Relaxed structures: P63/mmc Re(0001) on Pm-3m LaB6(111)

13 cells of Re(0001) on 3 of LaB6(111), with [2-750] along [1-21]; the film is strained by +2.4% and +2.4% in the plane and −1.5% along its normal. The learned potential PET-MAD placed the film on the substrate, for up to three pairs of terminations. DFT then relaxed up to 6 Å on each side of the interface, with the rest of the substrate held and the rest of the film rigid, and the same atoms of each slab alone.

The interface (B90La15Re78), relaxed in r2SCAN+rVV10:
183
Lattice="0 10.16 0 -8.7988 -5.08 0 0 0 38.4" pbc="T T F"
B -5.863 -0.931 7.596
B -6.671 0.463 7.599
B -5.057 0.465 7.594
B -0.805 0.463 7.599
B -8.796 4.149 7.596
B -2.93 4.149 7.596
B -7.99 5.545 7.594
B -3.738 5.543 7.599
B -2.124 5.545 7.594
La -2.94 -1.696 8.005
La -5.873 3.384 8.005
La -0.007 3.385 8.005
B -6.727 -3.883 8.326
B -5.865 -2.394 8.321
B -7.935 1.196 8.326
B -3.794 1.197 8.326
B -2.069 1.196 8.326
B -8.798 2.686 8.321
B -2.932 2.686 8.321
B -5.002 6.276 8.326
B -0.861 6.277 8.326
B -6.735 -2.884 9.805
B -4.998 -2.885 9.806
B -2.933 0.692 9.808
B -7.931 2.195 9.806
B -3.802 2.196 9.805
B -2.065 2.195 9.806
B -5.866 5.772 9.808
B 0 5.772 9.808
B -0.869 7.276 9.805
La -5.863 -0.006 10.362
La -8.796 5.074 10.362
La -2.93 5.074 10.362
B -7.92 -2.2 10.781
B -3.814 -2.2 10.782
B -2.935 -0.676 10.783
B -6.747 2.88 10.782
B -4.987 2.88 10.781
B -0.881 2.88 10.782
B -5.868 4.404 10.783
B -0.002 4.404 10.783
B -2.054 7.96 10.781
B -7.918 -1.185 12.226
B -3.813 -1.185 12.226
B -2.052 -1.185 12.226
B -5.866 2.37 12.226
B 0 2.37 12.226
B -6.746 3.895 12.226
B -4.985 3.895 12.226
B -0.88 3.895 12.226
B -2.933 7.45 12.226
La -5.866 -3.387 12.705
La -2.933 1.693 12.705
La 0 6.773 12.705
B -8.791 -4.056 13.214
B -6.752 -0.517 13.191
B -4.996 -0.53 13.193
B -5.862 1.007 13.18
B -7.902 4.584 13.216
B -3.825 4.585 13.192
B -2.063 4.578 13.18
B -2.938 6.1 13.188
B -0.868 9.648 13.204
B -5.886 -1.026 14.645
B -6.752 0.523 14.603
B -4.999 0.489 14.615
B -0.883 0.496 14.637
B -8.788 4.072 14.644
B -2.94 4.051 14.603
B -3.826 5.611 14.631
B -2.045 5.593 14.612
B -7.908 -4.555 14.674
La -0.004 3.386 15.143
La -2.964 -1.687 15.168
La -5.858 3.409 15.191
B -2.964 2.667 15.546
B -3.827 1.14 15.583
B -2.096 1.111 15.594
B -7.897 1.211 15.592
B -8.78 2.741 15.633
B -0.863 6.279 15.573
B -6.751 -3.89 15.717
B -5.885 -2.341 15.702
B -4.973 6.325 15.655
B -8.788 0.67 17.006
B -3.842 2.188 16.998
B -2.055 2.193 16.951
B -0.865 7.231 17.021
B -2.999 0.677 17.123
B -7.905 2.245 17.109
B -5.804 5.758 17.132
B -6.731 -2.852 17.227
B -4.933 7.286 17.171
La -5.906 0.08 17.308
La -2.905 5.014 17.317
La -0.02 0.004 17.477
B -0.834 2.927 17.743
B -4.939 2.825 18.102
B -5.641 4.386 18.105
B -0.145 4.483 18.109
B -7.969 -2.045 18.24
B -6.714 2.924 18.24
B -4.012 -2.036 18.36
B -3.32 -0.48 18.366
B -1.528 7.36 18.501
Re -1.01 2.997 19.856
Re -7.752 -0.214 20.001
Re -3.057 1.104 19.967
Re -5.812 1.814 20.044
Re -8.48 2.572 19.973
Re -3.919 3.815 19.985
Re -1.627 5.66 19.982
Re -4.425 6.553 20.002
Re -2.364 8.483 19.979
Re -7.067 -2.952 20.056
Re -5.037 -0.894 20.067
Re -6.577 4.541 20.066
Re -0.434 0.293 20.231
Re -5.533 -2.478 22.135
Re -8.261 -1.709 22.058
Re -3.505 -0.493 22.106
Re -1.509 1.502 22.149
Re -4.231 2.22 22.096
Re -6.922 2.966 22.107
Re -2.198 4.162 22.092
Re -4.919 4.926 22.121
Re -0.136 6.092 22.076
Re -2.87 6.883 22.067
Re -6.231 0.239 22.174
Re -7.581 5.752 22.192
Re -0.817 8.806 22.156
Re -7.153 -2.855 24.394
Re -5.127 -0.92 24.401
Re -7.829 -0.126 24.388
Re -0.4 0.244 24.396
Re -3.104 1.034 24.392
Re -5.785 1.83 24.4
Re -8.507 2.591 24.402
Re -1.058 2.996 24.407
Re -3.76 3.78 24.384
Re -6.478 4.559 24.41
Re -1.746 5.73 24.386
Re -4.436 6.502 24.396
Re -2.427 8.459 24.4
Re -5.56 -2.475 26.513
Re -8.268 -1.693 26.513
Re -3.53 -0.521 26.513
Re -6.237 0.26 26.513
Re -1.499 1.433 26.513
Re -4.207 2.214 26.513
Re -6.914 2.996 26.513
Re -2.176 4.168 26.513
Re -4.884 4.95 26.513
Re -7.591 5.731 26.513
Re -0.146 6.122 26.513
Re -2.853 6.904 26.513
Re -0.823 8.857 26.513
Re -7.139 -2.865 28.755
Re -5.108 -0.912 28.755
Re -7.816 -0.13 28.755
Re -0.37 0.261 28.755
Re -3.078 1.042 28.755
Re -5.785 1.824 28.755
Re -8.492 2.605 28.755
Re -1.047 2.996 28.755
Re -3.755 3.778 28.755
Re -6.462 4.559 28.755
Re -1.724 5.731 28.755
Re -4.431 6.513 28.755
Re -2.401 8.467 28.755
Re -5.559 -2.474 30.811
Re -8.266 -1.692 30.811
Re -3.528 -0.52 30.811
Re -6.236 0.262 30.811
Re -1.498 1.434 30.811
Re -4.205 2.216 30.811
Re -6.912 2.997 30.811
Re -2.175 4.169 30.811
Re -4.882 4.951 30.811
Re -7.589 5.732 30.811
Re -0.144 6.123 30.811
Re -2.851 6.905 30.811
Re -0.821 8.859 30.811

The strained slab of P63/mmc Re(0001) alone (Re78), relaxed in r2SCAN+rVV10:
78
Lattice="0 10.16 0 -8.7988 -5.08 0 0 0 24" pbc="T T F"
Re -7.187 -2.846 6.637
Re -5.157 -0.892 6.637
Re -7.864 -0.11 6.637
Re -0.419 0.281 6.637
Re -3.126 1.062 6.637
Re -5.834 1.844 6.637
Re -8.541 2.625 6.637
Re -1.096 3.016 6.637
Re -3.803 3.797 6.637
Re -6.511 4.579 6.637
Re -1.773 5.751 6.637
Re -4.48 6.533 6.637
Re -2.45 8.487 6.637
Re -7.633 -4.402 8.68
Re -5.603 -2.448 8.68
Re -8.31 -1.667 8.68
Re -3.572 -0.494 8.68
Re -6.279 0.287 8.68
Re -1.542 1.46 8.68
Re -4.249 2.241 8.68
Re -6.956 3.023 8.68
Re -2.219 4.195 8.68
Re -4.926 4.977 8.68
Re -0.188 6.149 8.68
Re -2.895 6.93 8.68
Re -0.865 8.884 8.68
Re -7.176 -2.861 10.968
Re -5.146 -0.907 10.968
Re -7.853 -0.126 10.968
Re -0.408 0.265 10.968
Re -3.115 1.047 10.968
Re -5.822 1.828 10.968
Re -8.53 2.61 10.968
Re -1.085 3 10.968
Re -3.792 3.782 10.968
Re -6.499 4.564 10.968
Re -1.761 5.736 10.968
Re -4.469 6.517 10.968
Re -2.438 8.471 10.968
Re -5.583 -2.463 13.078
Re -8.29 -1.681 13.078
Re -3.552 -0.509 13.078
Re -6.259 0.273 13.078
Re -1.522 1.445 13.078
Re -4.229 2.226 13.078
Re -6.936 3.008 13.078
Re -2.198 4.18 13.078
Re -4.906 4.962 13.078
Re -7.613 5.743 13.078
Re -0.168 6.134 13.078
Re -2.875 6.916 13.078
Re -0.845 8.87 13.078
Re -7.161 -2.853 15.319
Re -5.13 -0.899 15.319
Re -7.838 -0.118 15.319
Re -0.393 0.273 15.319
Re -3.1 1.054 15.319
Re -5.807 1.836 15.319
Re -8.515 2.617 15.319
Re -1.069 3.008 15.319
Re -3.777 3.79 15.319
Re -6.484 4.571 15.319
Re -1.746 5.744 15.319
Re -4.454 6.525 15.319
Re -2.423 8.479 15.319
Re -5.581 -2.462 17.376
Re -8.288 -1.68 17.376
Re -3.55 -0.508 17.376
Re -6.258 0.274 17.376
Re -1.52 1.446 17.376
Re -4.227 2.228 17.376
Re -6.935 3.009 17.376
Re -2.197 4.181 17.376
Re -4.904 4.963 17.376
Re -7.611 5.745 17.376
Re -0.166 6.135 17.376
Re -2.874 6.917 17.376
Re -0.843 8.871 17.376
